Relaxed surfaces of HfNi4As2 (P42/mnm)

Miller indices refer to the conventional cell with roughly a = 7.1 Å, c = 3.7 Å. A slab's termination, or an adsorbate's site, needn't be the most stable one. Unless it was free, the lattice is the bulk crystal's, which may come from another functional.

A (211) slab (20 As, 10 Hf and 40 Ni atoms), relaxed in r2SCAN:
70
Lattice="7.9286 0 0 -3.4831 9.5997 0 0 0 26.19" pbc="T T F"
As 3.95 2.019 7.474
As -0.04 1.424 7.739
Ni 1.494 9.545 7.707
Ni 1.837 2.694 8.199
Ni 2.931 7.021 8.173
As 0.715 7.464 8.254
Ni 1.381 5.215 8.413
Ni -0.423 3.622 8.474
Hf -1.178 9.529 8.505
Hf 4.283 4.542 8.56
Ni -1.022 5.97 8.569
As 5.076 7.333 8.688
Ni 5.867 1.797 8.977
Ni 3.694 9.254 9.047
Ni 3.542 2.006 9.904
As 2.161 3.921 10.124
Ni 1.299 9.332 10.078
As 6.152 3.672 10.349
Ni -0.265 7.484 10.483
Hf 0.423 1.883 10.618
Ni 0.098 4.986 10.557
Hf 2.68 6.775 10.646
Ni 5.601 5.981 10.661
Ni -2.691 8.431 10.852
As 2.715 0.138 11.132
Ni 4.1 4.105 11.353
As 3.199 9.447 11.373
Ni 5.425 1.813 11.534
Ni 1.707 4.292 12.343
Ni 3.008 2.064 12.425
As 0.497 6.295 12.401
As 4.501 5.944 12.741
Ni -1.546 7.304 12.796
Ni 1.428 0.197 13.058
Hf -1.26 4.18 13.095
Ni 3.98 8.162 13.132
Hf 0.962 8.98 13.095
Ni 6.954 1.056 13.394
As 0.907 2.416 13.449
As 4.911 2.064 13.789
Ni 3.701 4.067 13.847
Ni 2.4 6.296 13.765
Ni -0.017 6.547 14.656
Ni 1.308 4.254 14.837
As -1.274 8.512 14.817
As 2.693 8.222 15.058
Ni -3.313 9.528 15.338
Hf 2.728 1.584 15.544
Ni -0.193 2.378 15.529
Ni 5.31 3.373 15.633
Hf 4.985 6.476 15.572
Ni 5.673 0.875 15.707
As -0.744 4.688 15.841
As 3.246 4.438 16.066
Ni 0.626 8.627 16.112
Ni 1.866 6.353 16.286
Ni -1.769 8.705 17.143
Ni -0.46 6.562 17.213
As 0.332 1.026 17.502
Ni 6.43 2.389 17.621
Hf 1.125 3.817 17.63
Ni 5.831 4.737 17.716
Hf 3.102 8.43 17.685
Ni 4.027 3.144 17.777
As 4.692 0.895 17.936
Ni 2.477 1.338 18.017
Ni 3.571 5.666 17.991
As -2.481 6.935 18.451
Ni 0.431 8.414 18.483
As 1.458 6.341 18.716

A (110) slab (12 As, 6 Hf and 24 Ni atoms), relaxed in r2SCAN with the first 14 atoms held:
42
Lattice="3.7159 0 0 0 9.905 0 0 0 28.6011" pbc="T T F"
Hf 1.858 0 12.452
As 1.858 2.806 12.452
Hf 0 4.952 12.452
As 1.858 7.099 12.452
Ni 0 2.147 13.709
Ni 0 7.758 13.709
As 0 0 14.599
Ni 1.858 3.696 14.599
Ni 1.858 6.209 14.599
Ni 1.858 1.256 15.258
As 0 4.952 15.259
Ni 1.858 8.649 15.258
Ni 0 2.806 16.149
Ni 0 7.099 16.149
As 1.858 2.167 7.219
As 1.858 7.738 7.219
Hf 0 0 7.767
Hf 1.858 4.952 7.831
Ni 0 2.832 8.559
Ni 0 7.073 8.559
Ni 1.858 1.262 9.505
Ni 1.858 8.643 9.505
As 0 4.952 9.74
Ni 1.858 3.645 10.233
Ni 1.858 6.26 10.233
As 0 0 10.388
Ni 0 2.175 11.172
Ni 0 7.73 11.172
Hf 0 0 17.443
As 1.858 2.14 17.423
As 1.858 7.765 17.423
Hf 1.858 4.952 17.451
Ni 0 3.098 18.583
Ni 0 6.807 18.583
Ni 1.858 1.246 19.538
Ni 1.858 8.659 19.538
Ni 1.858 3.709 19.986
Ni 1.858 6.196 19.986
As 0 0 20.396
As 0 4.952 20.522
Ni 0 2.274 20.791
Ni 0 7.631 20.791

A (221) slab (20 As, 10 Hf and 40 Ni atoms), relaxed in r2SCAN with the first 28 atoms held:
70
Lattice="9.905 0 0 4.9525 8.9308 0 0 0 25.0286" pbc="T T F"
Ni 2.806 2.396 10.606
Ni 7.099 2.396 10.606
Hf 4.952 4.638 10.591
As 7.759 4.638 10.591
As 12.051 4.638 10.591
Ni 7.099 6.881 10.576
Ni 12.711 6.881 10.576
Ni 8.649 8.921 10.865
Ni 11.161 8.921 10.865
As 4.952 1.902 11.347
Hf 9.905 6.184 11.621
As 9.905 1.536 11.896
Ni 8.649 3.448 12.377
Ni 11.161 3.448 12.377
Ni 2.147 1.043 12.636
Ni 7.758 1.043 12.636
Ni 7.099 5.488 12.667
Ni 12.711 5.488 12.667
Hf 4.952 7.731 12.652
As 7.759 7.731 12.652
As 12.051 7.731 12.652
Ni 3.696 3.082 12.926
Ni 6.209 3.082 12.926
As 4.952 4.994 13.407
Hf 4.952 0.346 13.682
As 9.905 4.628 13.956
Ni 8.649 6.54 14.438
Ni 11.161 6.54 14.438
As 4.952 4.414 7.657
Hf 4.952 8.845 7.942
As 2.086 1.683 8.271
As 7.819 1.683 8.271
Ni 3.686 6.308 8.356
Ni 6.219 6.308 8.356
Ni 2.918 3.853 8.575
Ni 6.987 3.853 8.575
Ni 7.652 8.354 8.589
Ni 12.158 8.354 8.589
Hf 4.952 1.749 8.727
Ni 8.657 5.912 8.922
Ni 11.153 5.912 8.922
As 9.905 7.87 8.97
Hf 9.905 3.123 9.593
As 4.952 7.337 10.017
Ni 1.265 0.429 10.278
Ni 8.64 0.429 10.278
As 2.769 1.897 14.701
As 7.136 1.897 14.701
Ni 7.725 4.167 14.676
Ni 12.085 4.167 14.676
Ni 6.95 8.524 14.668
Ni 12.86 8.524 14.668
Hf 9.905 1.795 14.793
Ni 3.675 6.11 14.993
Ni 6.23 6.11 14.993
Hf 4.952 3.427 15.7
As 4.952 7.837 15.796
Ni 3.711 0.646 16.302
Ni 6.194 0.646 16.302
As 9.905 7.627 16.326
Hf 9.905 4.835 16.566
Ni 7.673 7.177 16.64
Ni 12.137 7.177 16.64
Ni 2.003 2.757 16.708
Ni 7.902 2.757 16.708
Ni 1.295 0.453 16.844
Ni 8.61 0.453 16.844
As 2.845 4.909 16.902
As 7.06 4.909 16.902
As 9.905 2.224 17.732

A (210) slab (32 As, 16 Hf and 64 Ni atoms), relaxed in r2SCAN:
112
Lattice="3.7159 0 0 0 31.3224 0 0 0 27.5289" pbc="T T F"
Ni 1.858 23.494 7.854
As 0 8.711 7.991
As 0 24.74 8.048
Ni 1.858 7.45 8.077
Hf 1.858 29.665 8.065
As 1.858 16.93 8.222
Ni 0 27.755 8.231
As 1.858 1.143 8.258
Ni 0 11.43 8.255
Ni 1.858 26.045 8.372
Ni 1.858 9.875 8.593
Ni 0 22.322 8.793
Ni 0 6.4 9.041
As 0 13.471 9.237
Ni 0 15.855 9.212
Hf 0 18.741 9.177
As 1.858 20.917 9.224
Ni 0 0.187 9.407
Hf 0 2.987 9.401
As 1.858 5.076 9.471
Ni 1.858 12.021 9.773
Ni 1.858 27.827 10.012
As 0 29.211 10.005
Ni 0 9.949 10.127
Ni 0 25.995 10.071
Ni 1.858 14.455 10.318
Hf 1.858 23.644 10.39
Ni 1.858 16.935 10.605
Ni 1.858 1.342 10.741
Hf 1.858 7.719 10.699
Ni 1.858 30.269 10.768
Ni 0 21.037 10.855
Ni 0 5.332 11.21
Ni 1.858 19.376 11.257
As 1.858 10.452 11.476
Ni 1.858 3.68 11.564
As 1.858 26.199 11.603
Ni 0 15.531 11.74
As 0 17.888 11.678
As 0 2.242 11.942
Hf 0 12.539 12.019
Ni 0 31.283 12.149
As 0 22.861 12.402
Ni 0 9.421 12.516
Ni 0 25.197 12.504
Hf 0 28.168 12.522
Ni 1.858 21.472 12.604
As 1.858 14.526 12.702
As 0 7.089 12.797
Ni 1.858 5.725 12.962
Ni 0 19.774 13.016
As 1.858 30.221 13.126
Ni 0 4.043 13.387
Hf 1.858 17.196 13.609
Ni 1.858 23.797 13.59
Ni 1.858 8.141 13.736
Ni 1.858 10.652 13.793
Hf 1.858 1.597 13.919
Ni 1.858 26.319 13.939
Ni 0 14.751 14.142
As 1.858 19.894 14.403
Ni 0 30.342 14.513
Ni 1.858 13.068 14.567
As 0 11.704 14.732
As 1.858 4.268 14.827
Ni 1.858 28.644 14.925
Ni 0 9.373 15.013
Hf 0 21.948 15.007
Ni 0 24.919 15.025
As 0 27.255 15.127
Ni 0 18.833 15.38
Hf 0 6.254 15.51
As 0 16.551 15.587
Ni 0 3.262 15.789
As 0 0.905 15.851
As 1.858 23.917 15.926
Ni 1.858 15.113 15.965
As 1.858 8.341 16.053
Ni 0 13.462 16.319
Ni 1.858 30.74 16.272
Ni 0 29.079 16.674
Hf 1.858 11.074 16.83
Ni 1.858 17.451 16.788
Ni 1.858 19.847 16.761
Ni 1.858 1.859 16.924
Hf 1.858 26.472 17.139
Ni 1.858 4.339 17.211
Ni 0 8.845 17.402
As 0 20.905 17.524
Ni 1.858 22.288 17.517
Ni 0 24.121 17.458
Ni 1.858 6.772 17.756
As 1.858 13.717 18.058
Hf 0 15.806 18.128
Ni 0 18.607 18.122
Ni 0 2.938 18.317
As 0 5.322 18.292
As 1.858 29.199 18.305
Hf 0 0.052 18.351
Ni 0 12.393 18.488
Ni 0 27.793 18.736
Ni 1.858 8.919 18.936
Ni 1.858 24.071 19.157
As 1.858 1.863 19.307
Ni 0 7.363 19.274
As 1.858 17.65 19.271
Ni 0 22.361 19.298
As 0 10.082 19.538
Ni 1.858 11.343 19.452
Hf 1.858 20.45 19.464
As 0 25.376 19.481
Ni 1.858 26.622 19.675

A (111) slab (16 As, 8 Hf and 32 Ni atoms), relaxed in r2SCAN with the first 21 atoms held:
56
Lattice="7.9286 0 0 1.7416 7.735 0 0 0 26.6913" pbc="T T F"
Ni 5.219 1.426 11.226
Ni 2.537 4.778 11.226
As 4.434 3.547 11.76
Hf 2.223 1.778 11.958
As 8.398 3.969 11.958
As 5.717 7.321 11.958
As 0.011 0.009 12.156
Ni 7.155 2.13 12.691
Ni 3.65 6.512 12.691
Ni 9.183 5.737 13.247
Ni 7.614 7.699 13.247
Hf 6.187 4.949 13.445
Ni 4.76 2.199 13.642
Ni 3.191 4.161 13.642
Ni 3.478 0.033 14.199
Ni 0.796 3.385 14.199
As 2.693 2.154 14.733
Hf 0.481 0.385 14.931
As 6.657 2.576 14.931
As 3.976 5.928 14.931
As 7.94 6.351 15.129
Hf 9.359 7.486 8.038
As 5.84 4.671 8.243
Ni 8.088 4.978 8.224
Ni 6.633 6.797 8.224
Ni 7.038 2.693 8.388
Ni 4.173 6.274 8.388
As 1.671 1.336 8.771
As 5.508 1.091 8.85
As 2.274 5.134 8.85
Hf 3.904 3.122 9.248
Ni 3.471 0.315 9.791
Ni 1.07 3.317 9.791
Ni 7.544 1.262 10.244
Ni 2.888 7.083 10.244
Hf 7.822 6.257 10.524
Ni 6.53 3.654 10.611
Ni 4.999 5.568 10.611
Ni 5.405 0.744 15.707
Ni 1.913 5.11 15.707
Ni 7.373 4.322 16.252
Ni 5.836 6.243 16.252
Hf 4.494 3.594 16.371
Ni 3.156 0.91 16.713
Ni 1.581 2.879 16.713
Ni 7.226 1.837 17.069
Ni 3.38 6.646 17.069
Hf 8.512 6.808 17.678
As 1.151 0.921 17.993
As 5.106 1.45 18.044
As 2.536 4.663 18.044
Ni 6.13 3.431 18.41
Ni 8.313 4.285 18.413
Ni 4.693 5.227 18.41
Ni 6.007 7.169 18.413
As 6.702 5.361 19.607

A (201) slab (20 As, 10 Hf and 40 Ni atoms), relaxed in r2SCAN:
70
Lattice="7.0039 0 0 0 10.2121 0 0 0 27.4222" pbc="T T F"
As 4.937 4.201 7.661
Ni 4.578 1.937 7.782
As 1.797 8.862 7.876
Ni 4.004 9.358 7.985
Hf 3.678 6.621 8.331
Ni 2.442 0.948 8.506
Ni 2.835 3.37 8.553
As 5.78 0.316 8.785
Ni 6.331 5.622 8.905
Ni 5.886 8.168 8.925
As 1.514 5.11 9.17
Hf 6.892 2.812 9.334
Ni 1.15 7.377 9.589
Ni 0.735 9.803 9.763
Ni 4.084 1.884 10.129
Ni 4.535 4.413 10.074
Hf 3.52 9.212 10.441
As 5.12 6.677 10.544
As 1.904 1.379 10.694
Ni 2.867 6.171 10.944
Ni 2.325 3.692 10.957
Ni 5.95 0.663 11.165
Ni 6.416 8.4 11.389
As 5.446 2.953 11.676
Hf 0.123 5.361 11.8
As 1.558 7.812 11.93
Ni 0.604 2.442 12.268
Ni 1.111 10.084 12.283
Ni 4.161 4.698 12.566
Ni 4.568 7.247 12.683
As 4.989 9.517 12.86
Hf 3.456 1.625 13.079
As 2.047 4.03 13.262
Ni 2.38 6.323 13.513
Ni 2.846 8.853 13.614
Ni 6.348 0.915 13.808
Ni 5.882 3.444 13.91
As 5.549 5.738 14.16
Hf 6.958 8.142 14.343
As 1.487 0.25 14.563
Ni 1.066 2.521 14.739
Ni 0.659 5.069 14.857
Ni 4.613 9.895 15.139
Ni 4.106 7.326 15.155
As 5.06 1.956 15.492
Hf 3.625 4.407 15.622
As 1.944 6.815 15.746
Ni 2.914 1.368 16.033
Ni 2.448 9.105 16.257
Ni 6.369 3.596 16.478
Ni 5.827 6.075 16.465
As 5.406 8.389 16.729
As 1.618 3.091 16.878
Hf 0.018 0.556 16.981
Ni 1.034 5.354 17.348
Ni 0.582 7.884 17.293
Ni 4.237 10.177 17.66
Ni 4.652 2.391 17.833
Hf 3.39 6.956 18.088
As 5.016 4.658 18.252
Ni 2.384 1.6 18.497
Ni 2.829 4.145 18.517
As 2.278 9.451 18.637
Ni 6.337 6.397 18.869
Ni 5.944 8.819 18.916
Hf 0.176 3.147 19.091
Ni 0.502 0.409 19.437
As 5.299 0.906 19.547
Ni 1.076 7.83 19.64
As 1.435 5.567 19.761
